Relaxed point defects in As49La4Ir3Os12 (R-3)

Each is one defect in a periodic cell, named by the atoms that it adds and removes. Nearby atoms may have rearranged, and its site needn't be the most stable one. Unless it was free, the lattice is the bulk crystal's, which may come from another functional.

One interstitial H atom (As49HIr3La4Os12), relaxed in r2SCAN with the lattice free:
69
Lattice="6.0902 -3.4994 -9.9319 -6.0958 -10.5407 0.0116 -18.2928 -10.5377 0.0004" pbc="T T T"
As -4.027 -15.321 -9.663
As 0.896 -9.942 -9.668
As -9.02 -16.912 -9.631
As -14.332 -21.243 -8.717
As -11.281 -19.147 -8.719
As -4.892 -12.293 -8.719
La 0.012 -7.017 -8.666
As -13.139 -16.111 -8.622
As -9.944 -13.83 -8.61
As -1.34 -12.209 -8.634
As -15.288 -18.262 -7.708
As -7.004 -14.592 -7.705
As -2.119 -9.285 -7.714
Ir -6.107 -10.529 -7.455
Os -9.121 -15.812 -7.429
Os -0.014 -10.528 -7.448
Os 3.032 -5.281 -7.448
As -11.279 -17.036 -7.19
As -3.047 -13.346 -7.195
As -10.072 -11.769 -7.206
As -17.076 -19.321 -6.23
La -12.201 -14.059 -6.188
As -7.019 -12.475 -6.189
As -3.956 -10.355 -6.201
As -7.345 -8.755 -6.224
As -2.129 -7.211 -6.236
As 0.906 -5.082 -6.231
As -19.213 -21.625 -5.231
As -14.316 -16.313 -5.23
As -9.183 -14.749 -5.225
Os -12.198 -17.565 -4.971
Os -9.168 -12.299 -4.984
Os -3.056 -12.295 -4.969
Ir -0.001 -7.023 -4.967
As -9.147 -9.84 -4.728
As -3.966 -8.252 -4.724
As 0.901 -2.956 -4.748
La -6.107 -10.371 -3.891
As -10.97 -15.813 -3.752
As -14.344 -14.23 -3.763
As -11.308 -12.116 -3.767
As -19.206 -19.504 -3.706
As -16.165 -17.378 -3.709
As -1.225 -5.272 -3.704
As -15.259 -11.243 -2.752
As -7.024 -7.542 -2.755
As -8.359 -12.836 -2.743
Ir -12.21 -14.061 -2.495
H -6.3 -12.382 -2.462
Os -9.177 -8.783 -2.512
Os -3.045 -8.77 -2.497
Os 0 -3.459 -2.496
As -16.173 -15.311 -2.229
As -11.299 -9.999 -2.239
As -3.018 -6.32 -2.234
As -8.346 -10.773 -1.353
As -5.165 -8.468 -1.318
La -18.298 -17.601 -1.244
As -16.845 -12.405 -1.213
As -13.402 -12.301 -1.224
As -7.019 -5.445 -1.228
As -4.012 -3.36 -1.206
As -19.203 -14.635 -0.266
As -14.285 -9.274 -0.284
As -9.218 -7.723 -0.286
As -18.287 -10.538 -0.003
Os -12.199 -10.546 -0.006
Os -9.143 -5.292 -0.008
Os -3.051 -5.274 -0.002
